Relaxed surfaces of CdAg3 (P4/mmm)

Miller indices refer to the conventional cell with roughly a = 3.0 Å, c = 8.2 Å. A slab's termination, or an adsorbate's site, needn't be the most stable one. Unless it was free, the lattice is the bulk crystal's, which may come from another functional.

A (001) slab (6 Ag and 2 Cd atoms), relaxed in r2SCAN with the first 4 atoms held:
8
Lattice="3.0002 0 0 0 3.0002 0 0 0 28.3571" pbc="T T F"
Ag 1.5 1.5 5.986
Ag 0 0 7.887
Ag 1.5 1.5 9.856
Cd 0 0 11.904
Ag 1.5 1.5 13.953
Ag 0 0 15.906
Ag 1.5 1.5 17.863
Cd 0 0 19.962

A (001) slab with H2O added as an adsorbate (24 Ag, 8 Cd, 2 H and 1 O atoms), relaxed in r2SCAN with the first 16 atoms held:
35
Lattice="6.0004 0 0 0 6.0004 0 0 0 28.3571" pbc="T T F"
Cd 0 0 5.895
Cd 3 0 5.895
Cd 0 3 5.895
Cd 3 3 5.895
Ag 1.5 1.5 7.994
Ag 4.5 1.5 7.994
Ag 1.5 4.5 7.994
Ag 4.5 4.5 7.994
Ag 0 0 9.951
Ag 3 0 9.951
Ag 0 3 9.951
Ag 3 3 9.951
Ag 1.5 1.5 11.904
Ag 4.5 1.5 11.904
Ag 1.5 4.5 11.904
Ag 4.5 4.5 11.904
Cd 0 3.001 13.964
Cd 3.003 3 13.967
Cd 0 5.999 13.964
Cd 3.003 6 13.966
Ag 1.5 1.5 16.014
Ag 4.506 1.5 16.024
Ag 1.501 4.5 16.018
Ag 4.504 4.5 16.04
Ag 0.016 0.01 17.997
Ag 2.991 0.003 17.987
Ag 0.016 2.99 17.996
Ag 2.991 2.996 17.987
Ag 1.541 1.501 19.947
Ag 4.483 1.5 19.871
Ag 1.504 4.498 19.892
Ag 4.51 4.501 19.891
H 0.172 0.693 22.318
O 0.786 1.435 22.394
H 0.216 2.214 22.404

A (001) slab with H2O added as an adsorbate (24 Ag, 8 Cd, 2 H and 1 O atoms), relaxed in r2SCAN with the first 16 atoms held:
35
Lattice="6.0004 0 0 0 6.0004 0 0 0 28.3571" pbc="T T F"
Ag 1.5 1.5 5.986
Ag 4.5 1.5 5.986
Ag 1.5 4.5 5.986
Ag 4.5 4.5 5.986
Ag 0 0 7.887
Ag 3 0 7.887
Ag 0 3 7.887
Ag 3 3 7.887
Ag 1.5 1.5 9.856
Ag 4.5 1.5 9.856
Ag 1.5 4.5 9.856
Ag 4.5 4.5 9.856
Cd 0 0 11.904
Cd 3 0 11.904
Cd 0 3 11.904
Cd 3 3 11.904
Ag 1.504 1.503 13.962
Ag 4.496 1.503 13.962
Ag 1.502 4.496 13.964
Ag 4.499 4.496 13.964
Ag 0 0.004 15.911
Ag 0 2.996 15.929
Ag 3 3.002 15.939
Ag 3 5.996 15.926
Ag 1.509 1.498 17.888
Ag 4.491 1.498 17.888
Ag 1.497 4.502 17.888
Ag 4.503 4.502 17.888
Cd 3 0.006 19.938
Cd 0 2.982 19.911
Cd 0 0.012 19.962
Cd 3 3.02 20.025
O 0 5.54 22.52
H 0.763 4.949 22.567
H 5.238 4.949 22.567

A (001) slab with H2O added as an adsorbate (24 Ag, 8 Cd, 2 H and 1 O atoms), relaxed in r2SCAN with the first 16 atoms held:
35
Lattice="6.0004 0 0 0 6.0004 0 0 0 28.3571" pbc="T T F"
Cd 0 0 5.895
Cd 3 0 5.895
Cd 0 3 5.895
Cd 3 3 5.895
Ag 1.5 1.5 7.994
Ag 4.5 1.5 7.994
Ag 1.5 4.5 7.994
Ag 4.5 4.5 7.994
Ag 0 0 9.951
Ag 3 0 9.951
Ag 0 3 9.951
Ag 3 3 9.951
Ag 1.5 1.5 11.904
Ag 4.5 1.5 11.904
Ag 1.5 4.5 11.904
Ag 4.5 4.5 11.904
Cd 0 3.001 13.967
Cd 3 3 13.961
Cd 0 5.997 13.964
Cd 3 5.999 13.961
Ag 1.5 1.497 16.015
Ag 4.5 1.497 16.015
Ag 1.504 4.499 16.026
Ag 4.497 4.499 16.026
Ag 0 0.004 17.984
Ag 3 0.007 17.99
Ag 0 2.991 17.985
Ag 3 2.987 17.982
Ag 1.509 1.501 19.905
Ag 4.491 1.501 19.905
Ag 1.506 4.494 19.879
Ag 4.494 4.494 19.879
H 0.757 0.225 22.407
H 5.243 0.225 22.407
O 0 0.813 22.517

A (001) slab with NH3 added as an adsorbate (24 Ag, 8 Cd, 3 H and 1 N atoms), relaxed in r2SCAN with the first 16 atoms held:
36
Lattice="6.0004 0 0 0 6.0004 0 0 0 28.3571" pbc="T T F"
Cd 0 0 5.895
Cd 3 0 5.895
Cd 0 3 5.895
Cd 3 3 5.895
Ag 1.5 1.5 7.994
Ag 4.5 1.5 7.994
Ag 1.5 4.5 7.994
Ag 4.5 4.5 7.994
Ag 0 0 9.951
Ag 3 0 9.951
Ag 0 3 9.951
Ag 3 3 9.951
Ag 1.5 1.5 11.904
Ag 4.5 1.5 11.904
Ag 1.5 4.5 11.904
Ag 4.5 4.5 11.904
Cd 0 3.002 13.963
Cd 3.004 3.002 13.963
Cd 0 5.998 13.962
Cd 3.004 5.998 13.962
Ag 1.503 1.499 16.008
Ag 4.504 1.5 16.013
Ag 1.503 4.502 16.014
Ag 4.504 4.5 16.041
Ag 0.019 0.015 17.987
Ag 2.99 0.014 17.985
Ag 0.018 2.985 17.983
Ag 2.992 2.986 17.98
Ag 4.502 1.502 19.87
Ag 1.506 4.49 19.867
Ag 4.506 4.501 19.875
Ag 1.517 1.517 19.96
N 1.378 1.234 22.353
H 0.615 0.592 22.533
H 2.231 0.826 22.717
H 1.194 2.1 22.844

A (001) slab with NH3 added as an adsorbate (24 Ag, 8 Cd, 3 H and 1 N atoms), relaxed in r2SCAN with the first 16 atoms held:
36
Lattice="6.0004 0 0 0 6.0004 0 0 0 28.3571" pbc="T T F"
Ag 1.5 1.5 5.986
Ag 4.5 1.5 5.986
Ag 1.5 4.5 5.986
Ag 4.5 4.5 5.986
Ag 0 0 7.887
Ag 3 0 7.887
Ag 0 3 7.887
Ag 3 3 7.887
Ag 1.5 1.5 9.856
Ag 4.5 1.5 9.856
Ag 1.5 4.5 9.856
Ag 4.5 4.5 9.856
Cd 0 0 11.904
Cd 3 0 11.904
Cd 0 3 11.904
Cd 3 3 11.904
Ag 1.505 1.506 13.962
Ag 4.495 1.506 13.962
Ag 1.505 4.496 13.962
Ag 4.495 4.496 13.962
Ag 3 0.001 15.925
Ag 5.999 0.002 15.901
Ag 0.001 3.001 15.925
Ag 2.999 3.002 15.946
Ag 1.5 1.501 17.887
Ag 4.498 1.504 17.885
Ag 1.499 4.503 17.887
Ag 4.5 4.501 17.886
Cd 3.004 0.006 19.902
Cd 5.998 0.005 19.938
Cd 5.994 3.001 19.903
Cd 2.992 3.008 20.057
N 0.073 5.955 22.378
H 0.354 0.858 22.742
H 0.75 5.259 22.67
H 5.166 5.712 22.759

A (001) slab with NH3 added as an adsorbate (24 Ag, 8 Cd, 3 H and 1 N atoms), relaxed in r2SCAN with the first 16 atoms held:
36
Lattice="6.0004 0 0 0 6.0004 0 0 0 28.3571" pbc="T T F"
Cd 0 0 5.895
Cd 3 0 5.895
Cd 0 3 5.895
Cd 3 3 5.895
Ag 1.5 1.5 7.994
Ag 4.5 1.5 7.994
Ag 1.5 4.5 7.994
Ag 4.5 4.5 7.994
Ag 0 0 9.951
Ag 3 0 9.951
Ag 0 3 9.951
Ag 3 3 9.951
Ag 1.5 1.5 11.904
Ag 4.5 1.5 11.904
Ag 1.5 4.5 11.904
Ag 4.5 4.5 11.904
Cd 0.006 0 13.968
Cd 3.001 0 13.969
Cd 0.004 3 13.958
Cd 3.003 3 13.957
Ag 1.505 1.511 16.025
Ag 4.507 1.5 16.012
Ag 1.505 4.49 16.025
Ag 4.507 4.5 16.012
Ag 0.001 0 17.979
Ag 3.012 0 17.975
Ag 3.025 3 17.985
Ag 5.99 3 17.993
Ag 1.513 1.508 19.874
Ag 4.501 1.513 19.91
Ag 1.513 4.492 19.874
Ag 4.501 4.487 19.91
N 4.748 0 22.31
H 5.755 0 22.429
H 4.374 0.819 22.776
H 4.374 5.181 22.776
